Relaxed structures: Pnma BaI2(100) on Fm-3m NaF(100)

2 cells of BaI2(100) on 10 of NaF(100), with [001] along [01-2]; the film is strained by −3.8% and −5.0% in the plane and +4.8% along its normal. The learned potential PET-MAD placed the film on the substrate, for up to three pairs of terminations. DFT then relaxed up to 6 Å on each side of the interface, with the rest of the substrate held and the rest of the film rigid, and the same atoms of each slab alone.

The interface (20 Ba, 80 F, 40 I and 80 Na atoms), relaxed in r2SCAN+rVV10:
220
Lattice="3.2144 9.6432 0 -9.6432 3.2144 0 0 0 56" pbc="T T F"
Na -1.607 1.605 7.426
F -9.641 3.213 7.39
F -6.427 3.213 7.39
F -3.212 3.213 7.39
F 0.002 3.213 7.39
Na -8.035 4.819 7.426
Na -4.821 4.819 7.426
Na -1.607 4.819 7.426
F -6.427 6.427 7.39
F -3.212 6.427 7.39
F 0.002 6.427 7.39
Na -8.035 8.033 7.426
Na -4.821 8.033 7.426
Na -1.607 8.033 7.426
Na 1.608 8.033 7.426
F -6.427 9.641 7.39
F -3.212 9.641 7.39
F 0.002 9.641 7.39
Na -4.821 11.248 7.426
Na -1.607 11.248 7.426
F -4.814 1.611 9.707
F -1.6 1.611 9.707
Na -9.637 3.217 9.701
Na -6.423 3.217 9.701
Na -3.209 3.217 9.701
Na 0.006 3.217 9.701
F -8.028 4.825 9.707
F -4.814 4.825 9.707
F -1.6 4.825 9.707
Na -6.423 6.432 9.701
Na -3.209 6.432 9.701
Na 0.006 6.432 9.701
F -8.028 8.04 9.707
F -4.814 8.04 9.707
F -1.6 8.04 9.707
F 1.615 8.04 9.707
Na -6.423 9.646 9.701
Na -3.209 9.646 9.701
Na 0.006 9.646 9.701
F -4.814 11.254 9.707
F 0 0 11.995
Na -4.822 1.607 11.995
Na -1.607 1.607 11.995
F -6.429 3.214 11.995
F -3.214 3.214 11.995
F 0 3.214 11.995
Na -8.036 4.822 11.995
Na -4.822 4.822 11.995
Na -1.607 4.822 11.995
Na 1.607 4.822 11.995
F -6.429 6.429 11.995
F -3.214 6.429 11.995
F 0 6.429 11.995
Na -4.822 8.036 11.995
Na -1.607 8.036 11.995
Na 1.607 8.036 11.995
F -6.429 9.643 11.995
F -3.214 9.643 11.995
F 0 9.643 11.995
Na -4.822 11.25 11.995
Na 0 0 14.268
F -4.822 1.607 14.268
F -1.607 1.607 14.268
Na -6.429 3.214 14.268
Na -3.214 3.214 14.268
Na 0 3.214 14.268
F -8.036 4.822 14.268
F -4.822 4.822 14.268
F -1.607 4.822 14.268
F 1.607 4.822 14.268
Na -6.429 6.429 14.268
Na -3.214 6.429 14.268
Na 0 6.429 14.268
F -4.822 8.036 14.268
F -1.607 8.036 14.268
F 1.607 8.036 14.268
Na -6.429 9.643 14.268
Na -3.214 9.643 14.268
Na 0 9.643 14.268
F -4.822 11.25 14.268
F 0 0 16.541
Na -4.822 1.607 16.541
Na -1.607 1.607 16.541
F -6.429 3.214 16.541
F -3.214 3.214 16.541
F 0 3.214 16.541
Na -8.036 4.822 16.541
Na -4.822 4.822 16.541
Na -1.607 4.822 16.541
Na 1.607 4.822 16.541
F -6.429 6.429 16.541
F -3.214 6.429 16.541
F 0 6.429 16.541
Na -4.822 8.036 16.541
Na -1.607 8.036 16.541
Na 1.607 8.036 16.541
F -6.429 9.643 16.541
F -3.214 9.643 16.541
F 0 9.643 16.541
Na -4.822 11.25 16.541
Na 0.001 0.002 18.833
F -4.824 1.61 18.819
F -1.609 1.608 18.83
Na -6.432 3.22 18.828
Na -3.214 3.219 18.823
Na -0.002 3.214 18.825
F -8.037 4.825 18.837
F -4.822 4.824 18.838
F -1.608 4.825 18.832
F 1.608 4.821 18.825
Na -6.428 6.428 18.831
Na -3.217 6.43 18.837
Na -0.002 6.432 18.824
F -4.823 8.035 18.838
F -1.61 8.037 18.833
F 1.609 8.036 18.83
Na -6.427 9.645 18.826
Na -3.218 9.642 18.827
Na -0.001 9.641 18.823
F -4.821 11.253 18.834
F 0.002 0.004 21.131
Na -4.823 1.612 21.079
Na -1.612 1.608 21.116
F -6.436 3.227 21.123
F -3.211 3.228 21.108
F -0.002 3.211 21.114
Na -8.036 4.826 21.134
Na -4.822 4.821 21.137
Na -1.607 4.825 21.121
Na 1.608 4.823 21.094
F -6.422 6.426 21.132
F -3.218 6.431 21.145
F -0.007 6.428 21.109
Na -4.823 8.043 21.135
Na -1.605 8.041 21.125
Na 1.603 8.036 21.115
F -6.429 9.647 21.116
F -3.216 9.638 21.116
F 0.004 9.645 21.108
Na -4.819 11.249 21.123
F -4.812 1.633 23.3
F 1.601 4.812 23.347
F -1.606 1.626 23.424
Na -6.438 3.2 23.404
Na -3.219 3.216 23.375
Na 0.002 3.215 23.377
F -1.609 4.813 23.441
Na -6.423 6.445 23.407
Na -3.212 6.441 23.424
Na -0.003 6.417 23.38
F -1.588 8.039 23.432
F 1.576 8.028 23.402
Na 3.206 9.637 23.405
Na -6.449 9.655 23.394
Na -3.19 9.653 23.402
Na -0.001 9.663 23.394
F -4.817 11.234 23.419
F -8.029 4.834 23.474
F -4.828 4.82 23.486
F -4.828 8.06 23.461
I -1.795 10.721 26.513
I 3.018 9.149 26.55
I 1.711 5.22 26.684
I -3.098 6.808 26.705
Ba -0.03 8.014 28.004
Ba -4.848 9.622 27.975
Ba 0.786 2.408 28.362
Ba -4.045 4.01 28.36
I -2.251 1.351 29.34
I -7.07 2.95 29.339
I -0.96 5.215 30.12
I -5.78 6.827 30.107
I 2.498 7.556 30.81
I -2.325 9.159 30.81
I 0.588 1.828 31.814
I -4.233 3.435 31.814
Ba 1.584 4.816 32.864
Ba -3.237 6.423 32.864
Ba 0.78 10.442 32.888
Ba -4.042 12.049 32.888
I -0.215 7.454 33.938
I -5.037 9.061 33.938
I -1.502 3.592 34.917
I -6.324 5.199 34.917
I 3.055 9.228 35.493
I -1.767 10.835 35.493
I 1.766 5.363 36.479
I -3.056 6.971 36.479
Ba 0.773 2.374 37.525
Ba -4.048 3.981 37.525
Ba -0.034 7.999 37.553
Ba -4.855 9.606 37.553
I -2.25 1.344 38.597
I -7.072 2.951 38.597
I -0.963 5.207 39.583
I -5.784 6.815 39.583
I 2.514 7.607 40.158
I -2.308 9.214 40.158
I 0.588 1.828 41.138
I -4.233 3.435 41.138
Ba 1.584 4.816 42.188
Ba -3.237 6.423 42.188
Ba 0.78 10.442 42.212
Ba -4.042 12.049 42.212
I -0.215 7.454 43.262
I -5.037 9.061 43.262
I -1.522 3.531 44.284
I -6.344 5.138 44.284
I 3.059 9.237 44.986
I -1.762 10.844 44.986
I 1.768 5.363 45.745
I -3.054 6.97 45.745
Ba -0.019 8.044 46.708
Ba -4.84 9.651 46.708
Ba 0.781 2.402 47.091
Ba -4.04 4.009 47.091
I -2.299 1.216 48.43
I -7.12 2.823 48.43
I -0.99 5.121 48.618
I -5.811 6.728 48.618

The strained slab of Pnma BaI2(100) alone (20 Ba and 40 I atoms), relaxed in r2SCAN+rVV10:
60
Lattice="3.2144 9.6432 0 -9.6432 3.2144 0 0 0 35.84" pbc="T T F"
I 3.027 9.148 6.84
I -1.789 10.747 6.841
I 1.72 5.239 7.033
I -3.103 6.843 7.036
Ba -0.021 8.036 8.365
Ba -4.843 9.642 8.37
Ba 0.786 2.429 8.754
Ba -4.035 4.034 8.754
I -2.25 1.353 9.714
I -7.07 2.962 9.712
I -0.956 5.227 10.474
I -5.779 6.834 10.472
I 2.496 7.546 11.181
I -2.331 9.154 11.177
I 0.588 1.829 12.196
I -4.234 3.436 12.196
Ba 1.584 4.817 13.246
Ba -3.238 6.424 13.246
Ba 0.78 10.444 13.271
Ba -4.042 12.051 13.271
I -0.216 7.455 14.32
I -5.037 9.062 14.32
I -1.503 3.593 15.3
I -6.324 5.2 15.3
I 3.054 9.229 15.875
I -1.767 10.836 15.875
I 1.766 5.365 16.861
I -3.056 6.972 16.861
Ba 0.773 2.375 17.907
Ba -4.049 3.982 17.907
Ba -0.034 8 17.935
Ba -4.856 9.608 17.935
I -2.251 1.345 18.979
I -7.072 2.953 18.979
I -0.963 5.209 19.965
I -5.785 6.816 19.965
I 2.513 7.609 20.541
I -2.308 9.216 20.541
I 0.588 1.829 21.52
I -4.234 3.436 21.52
Ba 1.584 4.817 22.57
Ba -3.238 6.424 22.57
Ba 0.78 10.444 22.595
Ba -4.042 12.051 22.595
I -0.216 7.455 23.644
I -5.037 9.062 23.644
I -1.523 3.533 24.666
I -6.345 5.14 24.666
I 3.059 9.238 25.369
I -1.763 10.846 25.369
I 1.767 5.364 26.127
I -3.054 6.971 26.127
Ba -0.019 8.045 27.09
Ba -4.841 9.652 27.09
Ba 0.781 2.404 27.473
Ba -4.041 4.011 27.473
I -2.299 1.218 28.813
I -7.121 2.825 28.813
I -0.99 5.122 29
I -5.812 6.73 29

The interface (20 Ba, 80 F, 40 I and 80 Na atoms), relaxed in r2SCAN+rVV10:
220
Lattice="3.2144 9.6432 0 -9.6432 3.2144 0 0 0 56" pbc="T T F"
Na -1.607 1.605 6.933
F -9.641 3.213 6.897
F -6.427 3.213 6.897
F -3.212 3.213 6.897
F 0.002 3.213 6.897
Na -8.035 4.819 6.933
Na -4.821 4.819 6.933
Na -1.607 4.819 6.933
F -6.427 6.427 6.897
F -3.212 6.427 6.897
F 0.002 6.427 6.897
Na -8.035 8.033 6.933
Na -4.821 8.033 6.933
Na -1.607 8.033 6.933
Na 1.608 8.033 6.933
F -6.427 9.641 6.897
F -3.212 9.641 6.897
F 0.002 9.641 6.897
Na -4.821 11.248 6.933
Na -1.607 11.248 6.933
F -4.814 1.611 9.213
F -1.6 1.611 9.213
Na -9.637 3.217 9.207
Na -6.423 3.217 9.207
Na -3.209 3.217 9.207
Na 0.006 3.217 9.207
F -8.028 4.825 9.213
F -4.814 4.825 9.213
F -1.6 4.825 9.213
Na -6.423 6.432 9.207
Na -3.209 6.432 9.207
Na 0.006 6.432 9.207
F -8.028 8.04 9.213
F -4.814 8.04 9.213
F -1.6 8.04 9.213
F 1.615 8.04 9.213
Na -6.423 9.646 9.207
Na -3.209 9.646 9.207
Na 0.006 9.646 9.207
F -4.814 11.254 9.213
F 0 0 11.502
Na -4.822 1.607 11.502
Na -1.607 1.607 11.502
F -6.429 3.214 11.502
F -3.214 3.214 11.502
F 0 3.214 11.502
Na -8.036 4.822 11.502
Na -4.822 4.822 11.502
Na -1.607 4.822 11.502
Na 1.607 4.822 11.502
F -6.429 6.429 11.502
F -3.214 6.429 11.502
F 0 6.429 11.502
Na -4.822 8.036 11.502
Na -1.607 8.036 11.502
Na 1.607 8.036 11.502
F -6.429 9.643 11.502
F -3.214 9.643 11.502
F 0 9.643 11.502
Na -4.822 11.25 11.502
Na 0 0 13.774
F -4.822 1.607 13.774
F -1.607 1.607 13.774
Na -6.429 3.214 13.774
Na -3.214 3.214 13.774
Na 0 3.214 13.774
F -8.036 4.822 13.774
F -4.822 4.822 13.774
F -1.607 4.822 13.774
F 1.607 4.822 13.774
Na -6.429 6.429 13.774
Na -3.214 6.429 13.774
Na 0 6.429 13.774
F -4.822 8.036 13.774
F -1.607 8.036 13.774
F 1.607 8.036 13.774
Na -6.429 9.643 13.774
Na -3.214 9.643 13.774
Na 0 9.643 13.774
F -4.822 11.25 13.774
F 0 0 16.047
Na -4.822 1.607 16.047
Na -1.607 1.607 16.047
F -6.429 3.214 16.047
F -3.214 3.214 16.047
F 0 3.214 16.047
Na -8.036 4.822 16.047
Na -4.822 4.822 16.047
Na -1.607 4.822 16.047
Na 1.607 4.822 16.047
F -6.429 6.429 16.047
F -3.214 6.429 16.047
F 0 6.429 16.047
Na -4.822 8.036 16.047
Na -1.607 8.036 16.047
Na 1.607 8.036 16.047
F -6.429 9.643 16.047
F -3.214 9.643 16.047
F 0 9.643 16.047
Na -4.822 11.25 16.047
Na -0.004 0.001 18.344
F -4.822 1.608 18.336
F -1.609 1.607 18.346
Na -6.431 3.214 18.342
Na -3.215 3.213 18.343
Na -0.002 3.21 18.344
F -8.039 4.819 18.341
F -4.823 4.818 18.338
F -1.606 4.816 18.335
F 1.605 4.817 18.337
Na -6.431 6.423 18.337
Na -3.213 6.423 18.331
Na 0 6.426 18.336
F -4.823 8.033 18.32
F -1.608 8.035 18.33
F 1.605 8.037 18.334
Na -6.432 9.644 18.333
Na -3.216 9.646 18.331
Na 0 9.645 18.342
F -4.826 11.253 18.335
F -0.003 0.006 20.64
F -6.43 3.215 20.634
F -3.216 3.209 20.637
F -0.005 3.205 20.641
Na -8.039 4.815 20.643
Na -4.825 4.818 20.64
Na -1.608 4.816 20.63
F -6.438 6.416 20.621
F -3.215 6.411 20.605
F -0.003 6.42 20.618
Na -8.035 8.032 20.635
Na -4.823 8.031 20.587
Na -1.614 8.035 20.615
Na 1.604 8.034 20.626
F -6.435 9.642 20.61
F -3.218 9.648 20.605
F 0.001 9.645 20.634
Na -4.829 11.248 20.631
Na -1.612 11.242 20.632
Na -1.613 1.6 20.66
F -4.817 8.011 22.801
Na -6.434 3.203 22.915
Na -3.226 3.207 22.91
Na 0 3.214 22.917
F -1.618 4.806 22.937
F 1.603 4.814 22.935
Na -6.424 6.436 22.908
Na -3.214 6.427 22.888
Na -0.004 6.426 22.898
F -1.633 8.034 22.867
F 1.616 8.032 22.893
Na -6.425 9.64 22.901
Na -3.23 9.636 22.9
Na -0.01 9.618 22.938
Na 3.211 9.633 22.936
F -1.609 11.244 22.925
F -4.819 11.255 22.915
F -1.616 1.609 23.014
F -8.035 4.822 22.964
F -4.827 4.814 22.965
I -5.174 8.751 25.907
I -0.265 7.484 25.962
I -1.813 11.204 26.539
I -6.409 12.698 26.555
Ba 2.054 6.335 28.064
Ba -2.784 7.96 28.086
Ba -2.144 1.781 28.2
Ba -6.932 3.489 28.441
I -1.12 4.884 28.895
I -5.921 6.549 29.066
I 0.178 8.766 30.177
I -4.649 10.366 30.2
I 0.399 1.551 30.831
I -4.325 3.126 30.833
I 1.721 5.361 31.708
I -3.101 6.969 31.708
Ba -1.302 4.333 32.782
Ba -6.123 5.94 32.782
Ba 2.717 8.349 32.758
Ba -2.105 9.957 32.758
I -2.297 1.344 33.831
I -7.119 2.952 33.831
I -0.37 7.125 34.811
I -5.191 8.732 34.811
I 0.973 3.118 35.386
I -3.849 4.725 35.386
I 2.899 8.897 36.373
I -1.923 10.504 36.373
Ba -2.115 1.889 37.447
Ba -6.937 3.497 37.447
Ba 1.906 5.907 37.419
Ba -2.916 7.515 37.419
I -1.118 4.878 38.491
I -5.939 6.485 38.491
I 0.17 8.741 39.477
I -4.652 10.348 39.477
I 0.432 1.498 40.052
I -4.39 3.105 40.052
I 1.721 5.361 41.032
I -3.101 6.969 41.032
Ba -1.302 4.333 42.106
Ba -6.123 5.94 42.106
Ba 2.717 8.349 42.082
Ba -2.105 9.957 42.082
I -2.297 1.344 43.155
I -7.119 2.952 43.155
I -0.354 7.157 44.021
I -5.175 8.764 44.021
I 0.973 3.117 44.702
I -3.848 4.724 44.702
I 2.911 8.937 45.828
I -1.911 10.544 45.828
Ba 1.897 5.854 46.475
Ba -2.924 7.462 46.475
Ba -1.988 2.265 46.905
Ba -6.81 3.872 46.905
I -0.926 5.422 48.24
I -5.748 7.03 48.24
I 0.413 1.436 49.108
I -4.409 3.043 49.108

The strained slab of Pnma BaI2(100) alone (20 Ba and 40 I atoms), relaxed in r2SCAN+rVV10:
60
Lattice="3.2144 9.6432 0 -9.6432 3.2144 0 0 0 38.4" pbc="T T F"
I -0.392 7.077 7.522
I -5.208 8.687 7.518
I 3.094 9.467 8.402
I -1.727 11.069 8.402
Ba 2.028 6.29 9.718
Ba -2.796 7.898 9.723
Ba -2.122 1.849 10.169
Ba -6.944 3.456 10.165
I -1.105 4.931 10.8
I -5.931 6.54 10.795
I 0.167 8.746 11.936
I -4.654 10.352 11.933
I 0.448 1.537 12.62
I -4.372 3.145 12.626
I 1.718 5.365 13.482
I -3.104 6.972 13.482
Ba 2.714 8.353 14.533
Ba -2.108 9.96 14.533
Ba -1.305 4.336 14.556
Ba -6.126 5.943 14.556
I -2.3 1.347 15.606
I -7.121 2.955 15.606
I -0.373 7.128 16.586
I -5.194 8.736 16.586
I 0.97 3.121 17.161
I -3.852 4.729 17.161
I 2.896 8.9 18.147
I -1.926 10.507 18.147
Ba -2.118 1.893 19.221
Ba -6.94 3.5 19.221
Ba 1.903 5.911 19.193
Ba -2.919 7.518 19.193
I -1.121 4.881 20.265
I -5.942 6.488 20.265
I 0.167 8.744 21.252
I -4.655 10.351 21.252
I 0.429 1.501 21.827
I -4.393 3.108 21.827
I 1.718 5.365 22.806
I -3.104 6.972 22.806
Ba -1.305 4.336 23.881
Ba -6.126 5.943 23.881
Ba 2.714 8.353 23.857
Ba -2.108 9.96 23.857
I -2.3 1.347 24.93
I -7.121 2.955 24.93
I -0.357 7.16 25.795
I -5.178 8.767 25.795
I 0.971 3.12 26.476
I -3.851 4.727 26.476
I 2.908 8.94 27.603
I -1.913 10.547 27.603
Ba 1.894 5.858 28.25
Ba -2.927 7.465 28.25
Ba -1.991 2.268 28.68
Ba -6.813 3.875 28.68
I -0.929 5.426 30.014
I -5.751 7.033 30.014
I 0.41 1.439 30.882
I -4.412 3.046 30.882
